Relaxed structures: Cmcm SrSn(010) on I41/amd ScPO4(110)

5 cells of SrSn(010) on 4 of ScPO4(110), with [102] along [1-13]; the film is strained by −0.8% and −5.0% in the plane and +1.6% along its normal. The learned potential PET-MAD placed the film on the substrate, for up to three pairs of terminations. DFT then relaxed up to 6 Å on each side of the interface, with the rest of the substrate held and the rest of the film rigid, and the same atoms of each slab alone.

The interface (128 O, 32 P, 32 Sc, 20 Sn and 20 Sr atoms), relaxed in r2SCAN+rVV10:
232
Lattice="0.6718 9.8337 0 -10.9423 0 0 0 0 43.2" pbc="T T F"
O -6.689 1.14 6.692
O -1.218 1.14 6.692
O -6.64 3.771 6.683
O -1.169 3.771 6.683
O -9.089 6.057 6.692
O -3.618 6.057 6.692
O -9.04 8.688 6.683
O -3.569 8.688 6.683
P -6.671 2.458 7.475
P -1.2 2.458 7.475
P -9.071 7.375 7.475
P -3.599 7.375 7.475
Sc -5.137 4.914 7.71
Sc 0.334 4.914 7.71
Sc -7.537 9.831 7.71
Sc -2.066 9.831 7.71
O -7.949 2.186 8.363
O -2.478 2.186 8.363
O -5.401 2.737 8.374
O 0.07 2.737 8.374
O -10.349 7.103 8.363
O -4.878 7.103 8.363
O -7.801 7.654 8.374
O -2.329 7.654 8.374
O -9.702 0.353 9.097
O -4.231 0.353 9.097
O -9.117 4.567 9.104
O -3.646 4.567 9.104
O -6.631 5.27 9.097
O -1.16 5.27 9.097
O -6.045 9.484 9.104
O -0.574 9.484 9.104
P -5.472 0.001 9.935
P -0.001 0.001 9.935
Sc -9.407 2.459 9.885
Sc -3.936 2.459 9.885
P -7.872 4.917 9.935
P -2.401 4.917 9.935
Sc -6.335 7.376 9.885
Sc -0.864 7.376 9.885
O -5.651 1.271 10.768
O -0.18 1.271 10.768
O -7.689 3.644 10.763
O -2.217 3.644 10.763
O -8.051 6.188 10.768
O -2.579 6.188 10.768
O -10.088 8.561 10.763
O -4.617 8.561 10.763
O -8.394 1.269 11.392
O -2.922 1.269 11.392
O -10.417 3.646 11.394
O -4.946 3.646 11.394
O -5.322 6.186 11.392
O 0.149 6.186 11.392
O -7.346 8.563 11.394
O -1.875 8.563 11.394
P -8.207 0 12.237
P -2.736 0 12.237
Sc -6.671 2.458 12.237
Sc -1.2 2.458 12.237
P -5.135 4.917 12.237
P 0.336 4.917 12.237
Sc -9.071 7.375 12.237
Sc -3.599 7.375 12.237
O -6.981 0.38 13.075
O -1.509 0.38 13.075
O -6.362 4.537 13.075
O -0.89 4.537 13.075
O -9.38 5.297 13.075
O -3.909 5.297 13.075
O -8.761 9.454 13.075
O -3.29 9.454 13.075
O -10.633 2.078 13.718
O -5.162 2.078 13.718
O -8.18 2.838 13.718
O -2.709 2.838 13.718
O -7.561 6.995 13.718
O -2.09 6.995 13.718
O -5.109 7.755 13.718
O 0.362 7.755 13.718
Sc -5.471 0 14.557
Sc 0 0 14.557
P -9.407 2.458 14.557
P -3.935 2.458 14.557
Sc -7.871 4.917 14.557
Sc -2.4 4.917 14.557
P -6.335 7.375 14.557
P -0.864 7.375 14.557
O -9.21 1.19 15.395
O -3.739 1.19 15.395
O -9.603 3.727 15.395
O -4.132 3.727 15.395
O -6.139 6.107 15.395
O -0.668 6.107 15.395
O -6.532 8.644 15.395
O -1.06 8.644 15.395
O -6.475 1.19 16.038
O -1.004 1.19 16.038
O -6.867 3.727 16.038
O -1.396 3.727 16.038
O -8.874 6.107 16.038
O -3.403 6.107 16.038
O -9.267 8.644 16.038
O -3.796 8.644 16.038
Sc -8.207 0 16.877
Sc -2.736 0 16.877
P -6.671 2.458 16.877
P -1.2 2.458 16.877
Sc -5.135 4.917 16.877
Sc 0.336 4.917 16.877
P -9.071 7.375 16.877
P -3.599 7.375 16.877
O -7.897 2.078 17.716
O -2.426 2.078 17.716
O -5.445 2.838 17.716
O 0.026 2.838 17.716
O -10.297 6.995 17.716
O -4.826 6.995 17.716
O -7.845 7.755 17.716
O -2.373 7.755 17.716
O -9.716 0.38 18.358
O -4.245 0.38 18.358
O -9.097 4.537 18.358
O -3.626 4.537 18.358
O -6.645 5.297 18.358
O -1.173 5.297 18.358
O -6.026 9.454 18.358
O -0.554 9.454 18.358
P -5.471 0 19.197
P 0 0 19.197
Sc -9.407 2.458 19.197
Sc -3.935 2.458 19.197
P -7.871 4.917 19.197
P -2.4 4.917 19.197
Sc -6.335 7.375 19.197
Sc -0.864 7.375 19.197
O -5.665 1.275 20.036
O -0.192 1.27 20.041
O -7.679 3.647 20.041
O -2.206 3.641 20.036
O -8.062 6.19 20.038
O -2.594 6.185 20.045
O -10.079 8.561 20.038
O -4.605 8.565 20.045
O -8.4 1.277 20.684
O -2.935 1.261 20.682
O -10.412 3.64 20.683
O -4.937 3.656 20.682
O -5.331 6.202 20.7
O 0.14 6.186 20.68
O -1.869 8.548 20.701
O -7.339 8.565 20.68
P -8.206 0.002 21.518
Sc -6.671 2.459 21.525
Sc -1.201 2.458 21.524
P -5.131 4.923 21.526
P 0.335 4.914 21.517
Sc -9.071 7.375 21.519
P -2.069 9.827 21.526
Sc -3.6 7.375 21.556
O -9.371 5.291 22.35
O -8.77 9.459 22.35
O -6.976 0.379 22.36
O -1.51 0.376 22.365
O -6.361 4.54 22.365
O -0.895 4.537 22.359
O -3.906 5.302 22.375
O -3.293 9.449 22.377
O -5.193 2.114 23.019
O -2.678 2.8 23.02
O -7.611 7.046 23.042
O 0.411 7.705 23.042
O -10.668 2.11 23.055
O -8.145 2.806 23.06
O -2.107 7.006 23.098
O -5.092 7.745 23.095
Sc -5.479 0.004 23.815
Sc -0.007 0.002 23.769
Sc -7.864 4.912 23.773
Sc -2.392 4.912 23.812
P -9.409 2.46 23.903
P -3.936 2.458 23.868
P -0.818 7.326 23.919
P -6.38 7.423 23.917
O -9.276 1.159 24.704
O -3.844 1.195 24.736
O -4.031 3.725 24.731
O -9.544 3.76 24.703
O -0.682 6.04 24.742
O -6.26 6.126 24.737
O -0.937 8.623 24.739
O -6.512 8.706 24.745
Sr -10.484 4.568 26.834
Sr -8.352 0.393 26.85
Sr -3.946 2.48 27.011
Sr -5.862 6.396 27.121
Sr -1.364 8.409 27.123
Sn -0.671 1.528 27.714
Sn -7.222 3.438 27.709
Sn -2.683 5.447 27.823
Sn -9.086 7.398 27.777
Sn -4.54 9.352 27.828
Sn -6.207 1.513 29.668
Sn -1.69 3.454 29.666
Sn -8.117 5.414 29.67
Sn -10.047 9.383 29.673
Sn -3.611 7.398 29.765
Sr -9.419 2.483 30.333
Sr -2.979 0.528 30.407
Sr -4.916 4.437 30.406
Sr -0.379 6.407 30.391
Sr -6.845 8.39 30.393
Sr -6.203 1.499 33.139
Sr -1.692 3.466 33.139
Sr -8.123 5.433 33.139
Sr -3.612 7.399 33.139
Sr -10.043 9.366 33.139
Sn -2.986 0.514 33.892
Sn -9.418 2.481 33.892
Sn -4.906 4.447 33.892
Sn -0.395 6.414 33.892
Sn -6.826 8.381 33.892
Sn -8.461 0.513 35.845
Sn -3.95 2.48 35.845
Sn -10.381 4.446 35.845
Sn -5.869 6.413 35.845
Sn -1.358 8.38 35.845
Sr -0.732 1.497 36.425
Sr -7.163 3.463 36.425
Sr -2.651 5.43 36.425
Sr -9.082 7.397 36.425
Sr -4.571 9.364 36.425

The strained slab of Cmcm SrSn(010) alone (20 Sn and 20 Sr atoms), relaxed in r2SCAN+rVV10:
40
Lattice="0.6718 9.8337 0 -10.9423 0 0 0 0 22.4" pbc="T T F"
Sr -8.463 0.511 6.508
Sr -3.952 2.478 6.508
Sr -10.383 4.445 6.508
Sr -5.872 6.412 6.508
Sr -1.361 8.378 6.508
Sn -0.737 1.495 7.13
Sn -7.168 3.461 7.13
Sn -2.656 5.428 7.13
Sn -9.088 7.395 7.13
Sn -4.576 9.362 7.13
Sn -6.208 1.494 9.079
Sn -1.697 3.461 9.079
Sn -8.128 5.428 9.079
Sn -3.617 7.395 9.079
Sn -10.048 9.361 9.079
Sr -2.993 0.511 9.838
Sr -9.424 2.478 9.838
Sr -4.912 4.444 9.838
Sr -0.401 6.411 9.838
Sr -6.832 8.378 9.838
Sr -6.207 1.49 12.554
Sr -1.696 3.457 12.554
Sr -8.127 5.424 12.554
Sr -3.615 7.391 12.554
Sr -10.046 9.357 12.554
Sn -2.99 0.505 13.308
Sn -9.421 2.472 13.308
Sn -4.91 4.439 13.308
Sn -0.399 6.405 13.308
Sn -6.83 8.372 13.308
Sn -8.465 0.504 15.261
Sn -3.953 2.471 15.261
Sn -10.384 4.438 15.261
Sn -5.873 6.404 15.261
Sn -1.362 8.371 15.261
Sr -0.736 1.488 15.841
Sr -7.167 3.454 15.841
Sr -2.655 5.421 15.841
Sr -9.086 7.388 15.841
Sr -4.575 9.355 15.841
